Relaxed structures: P4/nmm BaHI(001) on Ia-3 Sc2O3(110)

6 cells of BaHI(001) on 2 of Sc2O3(110), with [100] along [001]; the film is strained by +4.4% and −1.6% in the plane and −1.2% along its normal. The learned potential PET-MAD placed the film on the substrate, for up to three pairs of terminations. DFT then relaxed up to 6 Å on each side of the interface, with the rest of the substrate held and the rest of the film rigid, and the same atoms of each slab alone.

The interface (36 Ba, 36 H, 36 I, 144 O and 96 Sc atoms), relaxed in r2SCAN+rVV10:
348
Lattice="5.6819 8.0354 0 -11.3638 8.0354 0 0 0 56" pbc="T T F"
O -3.457 3.939 6.685
O -6.298 11.974 6.685
O -0.845 1.969 6.766
O -3.686 10.005 6.766
Sc 1.154 2.233 6.939
O -5.919 6.439 6.9
O 2.603 6.439 6.9
O -8.202 9.745 6.918
O 0.32 9.745 6.918
Sc -1.688 10.268 6.939
Sc -1.477 3.997 7.108
Sc -7.118 8.003 7.121
Sc 1.405 8.003 7.121
Sc -4.318 12.033 7.108
O 0.702 4.106 7.247
O -2.139 12.142 7.247
Sc -4.03 5.791 7.273
O -1.932 6.009 7.268
Sc -6.871 13.826 7.273
O -4.773 14.044 7.268
Sc -6.973 10.88 8.278
Sc 1.55 10.88 8.278
O -8.107 7.025 8.513
O 0.416 7.025 8.513
Sc -6.882 5.304 8.588
Sc 1.641 5.304 8.588
O -6.138 8.913 8.572
O 2.385 8.913 8.572
O -10.431 9.222 8.594
O -1.908 9.222 8.594
Sc -1.226 1.265 8.671
Sc -4.067 9.301 8.671
O -4.878 4.728 8.817
O -3.774 7.262 8.831
O 4.749 7.262 8.831
O -7.719 12.763 8.817
O -2.062 3.25 8.875
Sc -1.66 7.117 8.921
O -4.903 11.286 8.875
Sc -4.501 15.153 8.921
O 0.826 4.019 10.078
O -2.015 12.054 10.078
Sc -7.327 8.178 10.214
Sc 1.195 8.178 10.214
O -7.861 10.264 10.152
O 0.662 10.264 10.152
O -2.176 5.679 10.361
Sc -4.273 6.023 10.436
Sc 4.25 6.023 10.436
O -5.017 13.715 10.361
Sc 1.421 2.01 10.452
O -6.356 6.352 10.476
O 2.167 6.352 10.476
Sc -1.42 10.045 10.452
O -0.673 1.783 10.677
Sc -1.213 3.865 10.675
O -9.325 8.019 10.747
O -0.803 8.019 10.747
O -3.514 9.818 10.677
Sc -4.054 11.9 10.675
Sc -6.9 4.879 11.899
Sc 1.623 4.879 11.899
O -3.659 7.308 11.983
O 4.864 7.308 11.983
O -6.5 8.759 11.989
O 2.023 8.759 11.989
O -4.743 4.787 12.057
Sc -1.623 6.744 12.147
Sc -7.305 10.762 12.147
Sc 1.218 10.762 12.147
O -7.584 12.823 12.057
Sc -4.464 14.78 12.147
O -2.428 3.15 12.237
O -5.269 11.186 12.237
O 1.902 2.818 12.305
O -0.413 5.013 12.311
O -0.939 10.853 12.305
O -3.254 13.048 12.311
Sc -1.623 1.148 12.395
Sc -4.464 9.183 12.395
O -6.621 5.987 13.638
O 1.902 5.987 13.638
Sc -4.464 6.17 13.638
Sc 4.059 6.17 13.638
O -9.194 7.935 13.565
O -0.671 7.935 13.565
O -0.413 2.155 13.813
O -3.254 10.191 13.813
Sc -1.421 4.018 13.887
Sc -7.102 8.035 13.887
Sc 1.42 8.035 13.887
Sc -4.261 12.053 13.887
O -2.428 5.88 13.96
O -5.269 13.916 13.96
Sc -9.741 9.901 14.135
Sc -1.218 9.901 14.135
O -7.584 10.084 14.135
O 0.939 10.084 14.135
O -5.011 8.136 14.209
O 3.512 8.136 14.209
Sc -9.741 6.888 15.378
Sc -1.218 6.888 15.378
O -2.428 3.023 15.463
O -0.413 4.885 15.537
O -4.743 5.217 15.468
O -5.269 11.058 15.463
O -3.254 12.921 15.537
O -7.584 13.253 15.468
Sc -1.218 1.291 15.626
Sc -6.9 5.309 15.626
Sc 1.623 5.309 15.626
Sc -4.059 9.327 15.626
O 1.902 3.248 15.716
O -0.939 11.283 15.716
O -7.705 7.311 15.785
O 0.818 7.311 15.785
O -10.546 8.762 15.79
O -2.023 8.762 15.79
Sc -4.464 3.157 15.875
Sc -7.305 11.192 15.875
O -4.864 8.032 17.044
O 3.659 8.032 17.044
Sc -1.623 4.161 17.118
O -2.17 6.255 17.118
Sc -4.464 12.197 17.118
O -5.011 14.29 17.118
O -7.852 9.715 17.292
O 0.671 9.715 17.292
Sc 1.42 2.009 17.366
O -0.671 2.338 17.44
Sc -4.261 6.027 17.366
Sc 4.261 6.027 17.366
Sc -1.421 10.044 17.366
O -3.512 10.374 17.44
O -6.353 5.798 17.614
O 2.17 5.798 17.614
Sc -6.9 7.892 17.614
Sc 1.623 7.892 17.614
O -3.659 4.021 17.688
O -6.5 12.056 17.688
Sc -1.218 0.861 18.858
O 2.023 3.291 18.942
O -0.818 4.742 18.947
Sc -4.059 8.896 18.858
O -0.818 11.326 18.942
O -3.659 12.777 18.947
O -10.425 8.805 19.016
O -1.902 8.805 19.016
Sc -1.623 6.744 19.106
Sc -7.305 10.762 19.106
Sc 1.218 10.762 19.106
Sc -4.464 14.78 19.106
O -8.11 7.168 19.196
O 0.413 7.168 19.196
O -3.78 6.836 19.264
O 4.743 6.836 19.264
O -6.095 9.03 19.27
O 2.428 9.03 19.27
Sc -7.305 5.165 19.354
Sc 1.218 5.165 19.354
O -3.512 3.917 20.523
O -6.353 11.952 20.523
O -0.939 1.969 20.597
Sc 1.218 2.152 20.597
O -3.78 10.005 20.597
Sc -1.623 10.188 20.597
Sc -1.421 4.018 20.846
O -6.095 6.173 20.772
O 2.428 6.173 20.772
Sc -7.102 8.035 20.846
Sc 1.42 8.035 20.846
Sc -4.261 12.053 20.846
O -8.11 9.898 20.919
O 0.413 9.898 20.919
Sc -4.059 5.883 21.094
O -1.902 6.066 21.094
Sc -6.9 13.919 21.094
O -4.743 14.101 21.094
O 0.671 4.119 21.168
O -2.17 12.154 21.168
Sc -4.058 2.886 22.331
Sc -6.887 10.909 22.313
O -8.12 7.034 22.411
O 0.405 7.045 22.414
O -10.428 9.224 22.41
O -1.884 9.207 22.415
Sc -1.229 1.286 22.543
O -6.085 8.889 22.492
O 2.43 8.902 22.484
Sc -6.875 5.303 22.569
Sc 1.626 5.311 22.562
O 4.736 7.274 22.63
Sc -4.05 9.319 22.556
O -4.857 4.755 22.732
O -3.764 7.26 22.671
O -4.85 11.326 22.724
O -7.723 12.773 22.706
O -2.021 3.311 22.772
Sc -10.166 7.188 22.767
Sc -1.637 7.175 22.794
O 0.794 4.003 24.022
O -7.911 10.221 23.977
O 0.673 10.241 24.041
O -1.954 11.999 23.992
Sc -7.313 8.139 24.062
Sc 1.235 8.168 24.07
O -5.022 13.73 24.169
Sc 1.398 1.986 24.345
O -2.162 5.689 24.283
Sc 4.219 6.015 24.344
Sc -4.3 6.04 24.41
O -6.361 6.342 24.384
O 2.148 6.354 24.366
Sc -1.407 10.028 24.359
O -0.703 1.753 24.516
O -3.496 9.795 24.528
Sc -4.063 11.902 24.593
Sc -1.228 3.853 24.658
O -9.355 8.02 24.674
O -0.8 8.021 24.686
Sc 1.669 4.775 25.713
O -7.668 12.7 25.695
Sc -1.213 12.793 25.726
O -4.771 4.665 25.766
O 4.929 7.279 25.845
Sc -4.492 14.703 25.83
Sc -1.658 6.765 25.906
O -3.59 7.366 25.949
O -6.539 8.769 25.851
O 2.057 8.8 25.863
Sc -7.345 10.758 25.85
O -5.315 11.099 25.919
Sc 1.183 10.763 25.98
Sc 3.973 9.044 26.079
Sc -4.644 9.156 26.073
O -3.195 13.207 26.063
O 1.904 2.755 26.173
O -0.875 10.794 26.203
O -2.188 3.034 26.309
O -0.317 5.199 26.296
Ba -0.873 3.972 28.425
I -0.189 0.552 28.799
I -1.239 7.508 28.84
I 2.653 4.717 28.956
I -7.717 6.05 28.963
I -4.911 9.939 29.004
I -4.217 3.245 29.055
Ba 2.111 7.977 30.309
Ba -8.267 9.339 30.315
Ba -5.426 13.335 30.331
Ba -4.504 6.655 30.35
Ba -1.679 10.703 30.359
H -2.237 1.765 31.538
H 1.28 2.534 31.546
H -2.647 5.35 31.483
H 4.08 6.672 31.505
H -9.714 7.33 31.503
H 0.18 9.291 31.534
H -6.822 11.325 31.519
H -5.928 4.659 31.597
H 0.817 6.188 31.575
H -6.376 8.026 31.596
H -3.076 8.661 31.573
H -3.571 12.017 31.571
Ba -0.252 0.711 32.826
Ba -3.926 3.297 32.802
Ba 2.507 4.633 32.774
Ba -1.162 7.238 32.838
Ba -7.806 5.996 32.916
Ba -4.961 9.994 32.952
I -0.702 3.972 34.118
I -4.49 6.65 34.118
I 2.139 7.99 34.118
I -8.278 9.329 34.118
I -1.649 10.668 34.118
I -5.437 13.347 34.118
I -0.228 0.622 36.559
I -4.016 3.3 36.559
I 2.613 4.639 36.559
I -7.804 5.978 36.559
I -1.175 7.318 36.559
I -4.963 9.996 36.559
Ba -0.702 3.97 37.824
Ba -4.49 6.648 37.824
Ba 2.139 7.987 37.824
Ba -8.278 9.327 37.824
Ba -1.649 10.666 37.824
Ba -5.437 13.345 37.824
H -2.126 1.964 39.144
H 1.193 2.632 39.136
H -5.914 4.643 39.144
H -2.595 5.31 39.136
H 0.715 5.982 39.144
H 4.034 6.649 39.136
H -9.702 7.321 39.144
H -6.383 7.989 39.136
H -3.073 8.66 39.144
H 0.246 9.328 39.136
H -6.861 11.339 39.144
H -3.542 12.006 39.136
Ba -0.23 0.624 40.458
Ba -4.017 3.302 40.458
Ba 2.612 4.642 40.458
Ba -7.805 5.981 40.458
Ba -1.176 7.32 40.458
Ba -4.964 9.999 40.458
I -0.702 3.972 41.723
I -4.49 6.65 41.723
I 2.139 7.99 41.723
I -8.278 9.329 41.723
I -1.649 10.668 41.723
I -5.437 13.347 41.723
I -0.228 0.622 44.164
I -4.016 3.3 44.164
I 2.613 4.639 44.164
I -7.804 5.978 44.164
I -1.175 7.318 44.164
I -4.963 9.996 44.164
Ba -0.708 3.971 45.401
Ba -4.496 6.65 45.401
Ba 2.133 7.989 45.401
Ba -8.284 9.328 45.401
Ba -1.655 10.667 45.401
Ba -5.443 13.346 45.401
H -2.125 1.966 46.709
H 1.185 2.631 46.701
H -5.913 4.644 46.709
H -2.603 5.309 46.701
H 0.716 5.984 46.709
H 4.026 6.648 46.701
H -9.701 7.323 46.709
H -6.391 7.988 46.701
H -3.072 8.662 46.709
H 0.238 9.327 46.701
H -6.86 11.341 46.709
H -3.55 12.005 46.701
Ba -0.228 0.627 47.983
Ba -4.017 3.306 47.983
Ba 2.612 4.645 47.983
Ba -7.804 5.984 47.983
Ba -1.176 7.323 47.983
Ba -4.964 10.002 47.983
I -0.699 3.976 49.359
I -4.487 6.654 49.359
I 2.142 7.994 49.359
I -8.275 9.333 49.359
I -1.646 10.672 49.359
I -5.434 13.351 49.359

The strained slab of P4/nmm BaHI(001) alone (36 Ba, 36 H and 36 I atoms), relaxed in r2SCAN+rVV10:
108
Lattice="5.6819 8.0354 0 -11.3638 8.0354 0 0 0 33.6" pbc="T T F"
I -0.203 0.61 6.591
I -3.993 3.289 6.591
I 2.637 4.628 6.592
I -7.779 5.968 6.592
I -1.152 7.305 6.593
I -4.938 9.987 6.594
Ba -0.677 3.958 7.934
Ba -4.466 6.636 7.935
Ba 2.164 7.977 7.933
Ba -8.253 9.316 7.935
Ba -1.624 10.656 7.935
Ba -5.412 13.334 7.935
H -2.098 1.947 9.226
H 1.216 2.619 9.215
H -5.886 4.626 9.225
H -2.573 5.295 9.215
H 0.743 5.965 9.225
H 4.057 6.636 9.215
H -9.675 7.305 9.226
H -6.36 7.975 9.216
H -3.045 8.644 9.227
H 0.269 9.315 9.215
H -6.833 11.323 9.226
H -3.517 11.996 9.216
Ba -0.204 0.609 10.508
Ba -3.991 3.287 10.507
Ba 2.637 4.627 10.507
Ba -7.78 5.965 10.506
Ba -1.151 7.305 10.506
Ba -4.938 9.984 10.506
I -0.676 3.955 11.769
I -4.464 6.634 11.769
I 2.165 7.973 11.769
I -8.252 9.312 11.769
I -1.623 10.652 11.769
I -5.411 13.33 11.769
I -0.203 0.605 14.21
I -3.991 3.283 14.21
I 2.638 4.623 14.21
I -7.779 5.962 14.21
I -1.15 7.301 14.21
I -4.938 9.98 14.21
Ba -0.676 3.953 15.475
Ba -4.464 6.632 15.475
Ba 2.165 7.971 15.475
Ba -8.252 9.31 15.475
Ba -1.623 10.649 15.475
Ba -5.411 13.328 15.475
H -2.1 1.948 16.795
H 1.219 2.615 16.788
H -5.888 4.626 16.795
H -2.569 5.294 16.788
H 0.741 5.965 16.795
H 4.06 6.633 16.788
H -9.676 7.305 16.795
H -6.357 7.972 16.788
H -3.047 8.644 16.795
H 0.272 9.311 16.788
H -6.835 11.322 16.795
H -3.516 11.99 16.788
Ba -0.204 0.607 18.109
Ba -3.992 3.286 18.109
Ba 2.637 4.625 18.109
Ba -7.78 5.964 18.109
Ba -1.151 7.304 18.109
Ba -4.939 9.982 18.109
I -0.676 3.955 19.374
I -4.464 6.634 19.374
I 2.165 7.973 19.374
I -8.252 9.312 19.374
I -1.623 10.652 19.374
I -5.411 13.33 19.374
I -0.203 0.605 21.815
I -3.991 3.283 21.815
I 2.638 4.623 21.815
I -7.779 5.962 21.815
I -1.15 7.301 21.815
I -4.938 9.98 21.815
Ba -0.682 3.955 23.052
Ba -4.47 6.633 23.052
Ba 2.159 7.972 23.052
Ba -8.258 9.312 23.052
Ba -1.629 10.651 23.052
Ba -5.417 13.329 23.052
H -2.099 1.949 24.359
H 1.211 2.614 24.352
H -5.887 4.628 24.359
H -2.577 5.293 24.352
H 0.742 5.967 24.359
H 4.052 6.632 24.352
H -9.675 7.306 24.359
H -6.365 7.971 24.352
H -3.046 8.646 24.359
H 0.264 9.31 24.352
H -6.834 11.324 24.359
H -3.524 11.989 24.352
Ba -0.203 0.611 25.634
Ba -3.991 3.289 25.634
Ba 2.638 4.628 25.634
Ba -7.779 5.968 25.634
Ba -1.15 7.307 25.634
Ba -4.938 9.985 25.634
I -0.673 3.959 27.01
I -4.461 6.638 27.01
I 2.168 7.977 27.01
I -8.249 9.316 27.01
I -1.62 10.656 27.01
I -5.408 13.334 27.01

The interface (36 Ba, 36 H, 36 I, 144 O and 96 Sc atoms), relaxed in r2SCAN+rVV10:
348
Lattice="5.6819 8.0354 0 -11.3638 8.0354 0 0 0 56" pbc="T T F"
O 0.885 1.275 6.862
O -8.208 6.831 6.856
O 0.315 6.831 6.856
O -6.112 9.026 6.946
O 2.411 9.026 6.946
O -1.956 9.31 6.862
Sc -3.897 2.942 6.978
O -4.955 4.7 7.019
Sc -6.738 10.978 6.978
O -7.796 12.736 7.019
Sc -6.881 5.369 7.139
Sc 1.642 5.369 7.139
Sc -1.196 1.28 7.162
O -1.998 3.292 7.175
O -3.697 7.355 7.218
O 4.826 7.355 7.218
Sc -4.037 9.315 7.162
O -4.838 11.327 7.175
Sc -10.138 7.319 7.306
Sc -1.615 7.319 7.306
O 0.819 4.048 8.342
O -2.022 12.084 8.342
Sc -7.284 8.191 8.36
Sc 1.239 8.191 8.36
O -7.834 10.309 8.5
O 0.689 10.309 8.5
Sc -4.203 6.022 8.601
Sc -7.044 14.057 8.601
Sc 1.431 2.044 8.665
O -2.148 5.714 8.65
Sc -1.41 10.079 8.665
O -4.989 13.749 8.65
O -6.322 6.366 8.768
O 2.201 6.366 8.768
O -0.637 1.825 9.03
Sc -1.215 3.912 8.961
O -9.348 8.085 9.021
O -0.825 8.085 9.021
O -3.478 9.86 9.03
Sc -4.056 11.947 8.961
Sc -6.876 4.875 10.232
Sc 1.647 4.875 10.232
O -4.745 4.79 10.349
O -3.662 7.302 10.279
O 4.861 7.302 10.279
O -6.51 8.752 10.262
O 2.013 8.752 10.262
O -7.586 12.826 10.349
Sc -1.639 6.75 10.45
Sc -4.48 14.786 10.45
O -2.433 3.157 10.533
Sc -7.302 10.771 10.475
Sc 1.221 10.771 10.475
O -5.274 11.193 10.533
O 1.902 2.85 10.608
O -0.4 5.02 10.608
O -0.94 10.886 10.608
O -3.241 13.055 10.608
Sc -4.477 9.169 10.7
Sc 4.046 9.169 10.7
O -9.194 7.935 11.844
O -0.671 7.935 11.844
O -6.621 5.987 11.918
O 1.902 5.987 11.918
Sc -4.464 6.17 11.918
Sc 4.059 6.17 11.918
O -0.413 2.155 12.093
O -3.254 10.191 12.093
Sc -1.421 4.018 12.166
O -2.428 5.88 12.24
Sc -7.102 8.035 12.166
Sc 1.42 8.035 12.166
Sc -4.261 12.053 12.166
O -5.269 13.916 12.24
Sc -9.741 9.901 12.415
Sc -1.218 9.901 12.415
O -7.584 10.084 12.415
O 0.939 10.084 12.415
O -5.011 8.136 12.489
O 3.512 8.136 12.489
O -2.428 3.023 13.742
O -4.743 5.217 13.748
Sc -9.741 6.888 13.658
Sc -1.218 6.888 13.658
O -5.269 11.058 13.742
O -7.584 13.253 13.748
O -0.413 4.885 13.816
O -3.254 12.921 13.816
Sc -1.218 1.291 13.906
Sc -6.9 5.309 13.906
Sc 1.623 5.309 13.906
Sc -4.059 9.327 13.906
O 1.902 3.248 13.996
O -0.939 11.283 13.996
O -7.705 7.311 14.065
O 0.818 7.311 14.065
O -10.546 8.762 14.07
O -2.023 8.762 14.07
Sc -4.464 3.157 14.154
Sc -7.305 11.192 14.154
O -4.864 8.032 15.324
O 3.659 8.032 15.324
Sc -1.623 4.161 15.397
O -2.17 6.255 15.397
Sc -4.464 12.197 15.397
O -5.011 14.29 15.397
Sc 1.42 2.009 15.646
Sc -4.261 6.027 15.646
Sc 4.261 6.027 15.646
O -7.852 9.715 15.572
O 0.671 9.715 15.572
Sc -1.421 10.044 15.646
O -0.671 2.338 15.72
O -3.512 10.374 15.72
O -6.353 5.798 15.894
O 2.17 5.798 15.894
Sc -6.9 7.892 15.894
Sc 1.623 7.892 15.894
O -3.659 4.021 15.968
O -6.5 12.056 15.968
Sc -1.218 0.861 17.137
Sc -4.059 8.896 17.137
O 2.023 3.291 17.222
O -0.818 4.742 17.227
O -0.818 11.326 17.222
O -3.659 12.777 17.227
O -10.425 8.805 17.296
O -1.902 8.805 17.296
Sc -1.623 6.744 17.386
Sc -7.305 10.762 17.386
Sc 1.218 10.762 17.386
Sc -4.464 14.78 17.386
O -3.78 6.836 17.544
O 4.743 6.836 17.544
O -8.11 7.168 17.475
O 0.413 7.168 17.475
O -6.095 9.03 17.549
O 2.428 9.03 17.549
Sc -7.305 5.165 17.634
Sc 1.218 5.165 17.634
O -3.512 3.917 18.803
O -6.353 11.952 18.803
O -0.939 1.969 18.877
Sc 1.218 2.152 18.877
O -3.78 10.005 18.877
Sc -1.623 10.188 18.877
Sc -1.421 4.018 19.125
O -6.095 6.173 19.052
O 2.428 6.173 19.052
Sc -7.102 8.035 19.125
Sc 1.42 8.035 19.125
Sc -4.261 12.053 19.125
O -8.11 9.898 19.199
O 0.413 9.898 19.199
O 0.671 4.119 19.447
Sc -4.059 5.883 19.374
O -1.902 6.066 19.374
O -2.17 12.154 19.447
Sc -6.9 13.919 19.374
O -4.743 14.101 19.374
Sc -4.059 2.87 20.617
Sc -6.9 10.905 20.617
O -8.11 7.04 20.701
O 0.413 7.04 20.701
O -10.425 9.235 20.707
O -1.902 9.235 20.707
O -6.095 8.903 20.775
O 2.428 8.903 20.775
Sc -1.218 1.291 20.865
Sc -6.9 5.309 20.865
Sc 1.623 5.309 20.865
Sc -4.059 9.327 20.865
O -2.023 3.294 21.023
O -4.864 4.745 21.029
O -3.78 7.266 20.955
O 4.743 7.266 20.955
O -4.864 11.329 21.023
O -7.705 12.78 21.029
Sc -10.146 7.174 21.113
Sc -1.623 7.174 21.113
O 0.797 4.034 22.258
Sc -7.307 8.184 22.344
Sc 1.207 8.188 22.349
O -7.838 10.26 22.337
O 0.671 10.273 22.348
O -2.031 12.057 22.272
O -5.001 13.724 22.523
Sc 1.421 2.009 22.553
O -2.185 5.708 22.56
Sc -4.257 6.032 22.603
O 2.179 6.376 22.642
Sc -1.417 10.035 22.58
Sc -7.094 14.059 22.561
O -6.345 6.369 22.659
O -0.664 1.796 22.837
Sc -1.204 3.873 22.808
Sc -4.032 11.898 22.811
O -9.349 8.038 22.896
O -0.836 8.029 22.935
O -3.512 9.809 22.886
Sc -6.863 4.921 24.099
Sc 1.66 4.922 24.071
O 4.852 7.33 24.134
O -4.745 4.799 24.23
O -6.442 8.79 24.178
O 2.027 8.798 24.167
O -7.581 12.821 24.164
O -3.679 7.332 24.287
Sc -7.3 10.79 24.341
O 1.936 2.835 24.403
O -2.409 3.143 24.437
Sc -1.643 6.728 24.448
Sc 1.217 10.777 24.377
O -5.242 11.184 24.448
Sc -4.49 14.766 24.371
O -0.414 5.008 24.51
O -0.918 10.86 24.451
O -3.252 13.047 24.504
Sc -1.565 1.164 24.675
Sc -4.4 9.224 24.757
O -9.194 7.977 25.621
O -6.598 6.085 25.72
O 1.944 6.062 25.683
Sc 4.031 6.272 25.683
O -0.683 7.951 25.748
Sc -4.501 6.233 25.816
O -0.292 2.242 25.9
Sc -1.395 4.007 25.9
Sc -7.1 8.049 25.924
Sc -4.282 12.099 25.903
Sc 1.485 8.04 25.961
Sc -9.677 9.805 26.046
O -3.195 10.338 26.047
O -5.423 13.742 26.021
O -2.564 5.613 26.126
Sc -1.148 9.805 26.122
O 3.501 8.12 26.341
O -7.678 10.116 26.268
O 0.867 10.07 26.331
O -5.115 8.144 26.582
I -4.795 5.197 28.775
I -5.585 12.107 28.833
I -0.913 2.903 28.912
I -8.633 8.063 28.875
I 1.804 6.723 28.971
I -1.769 9.474 29.02
Ba -5.15 8.652 29.257
Ba 5.176 7.439 30.082
Ba 1.465 10.102 30.131
Ba 2.407 3.428 30.214
Ba -1.438 6.095 30.192
Ba -2.347 12.798 30.238
H -3.405 7.461 31.23
H -6.634 6.738 31.329
H -7.055 10.088 31.307
H 0.942 1.427 31.386
H -2.844 4.109 31.439
H 3.827 5.423 31.385
H 3.365 8.797 31.392
H -3.675 10.876 31.429
H -0.42 11.457 31.436
H -4.293 14.157 31.395
H 0.489 4.761 31.471
H 0.003 8.104 31.476
Ba -4.741 5.491 32.684
Ba 1.912 6.784 32.74
Ba -8.452 8.126 32.657
Ba -1.923 9.45 32.713
Ba -5.637 12.062 32.673
Ba -0.94 2.757 32.75
I 2.384 3.429 33.969
I -1.404 6.108 33.969
I 5.225 7.447 33.969
I -5.192 8.786 33.969
I 1.437 10.125 33.969
I -2.351 12.804 33.969
I -0.93 2.757 36.409
I -4.718 5.436 36.409
I 1.911 6.775 36.409
I -8.506 8.114 36.409
I -1.877 9.453 36.409
I -5.665 12.132 36.409
Ba 2.384 3.427 37.674
Ba -1.404 6.105 37.674
Ba 5.225 7.445 37.674
Ba -5.192 8.784 37.674
Ba 1.437 10.123 37.674
Ba -2.351 12.802 37.674
H 0.96 1.421 38.995
H -2.828 4.1 38.995
H 0.491 4.767 38.987
H 3.801 5.439 38.995
H -6.616 6.778 38.995
H -3.297 7.446 38.987
H 0.013 8.118 38.995
H 3.332 8.785 38.987
H -7.085 10.124 38.987
H -3.775 10.796 38.995
H -0.456 11.464 38.987
H -4.244 14.142 38.987
Ba -0.931 2.76 40.308
Ba -4.719 5.438 40.308
Ba 1.91 6.777 40.308
Ba -8.507 8.117 40.308
Ba -1.878 9.456 40.308
Ba -5.666 12.134 40.308
I 2.384 3.429 41.573
I -1.404 6.108 41.573
I 5.225 7.447 41.573
I -5.192 8.786 41.573
I 1.437 10.125 41.573
I -2.351 12.804 41.573
I -0.93 2.757 44.014
I -4.718 5.436 44.014
I 1.911 6.775 44.014
I -8.506 8.114 44.014
I -1.877 9.453 44.014
I -5.665 12.132 44.014
Ba 2.378 3.428 45.251
Ba -1.41 6.107 45.251
Ba 5.219 7.446 45.251
Ba -5.198 8.785 45.251
Ba 1.431 10.124 45.251
Ba -2.357 12.803 45.251
H 0.961 1.423 46.559
H -2.827 4.101 46.559
H 0.483 4.766 46.551
H 3.802 5.441 46.559
H -6.615 6.78 46.559
H -3.305 7.445 46.551
H 0.014 8.119 46.559
H 3.324 8.784 46.551
H -7.093 10.123 46.551
H -3.774 10.798 46.559
H -0.464 11.462 46.551
H -4.252 14.141 46.551
Ba -0.93 2.763 47.833
Ba -4.718 5.441 47.833
Ba 1.911 6.781 47.833
Ba -8.506 8.12 47.833
Ba -1.877 9.459 47.833
Ba -5.665 12.138 47.833
I 2.387 3.433 49.209
I -1.401 6.112 49.209
I 5.228 7.451 49.209
I -5.189 8.79 49.209
I 1.44 10.129 49.209
I -2.348 12.808 49.209
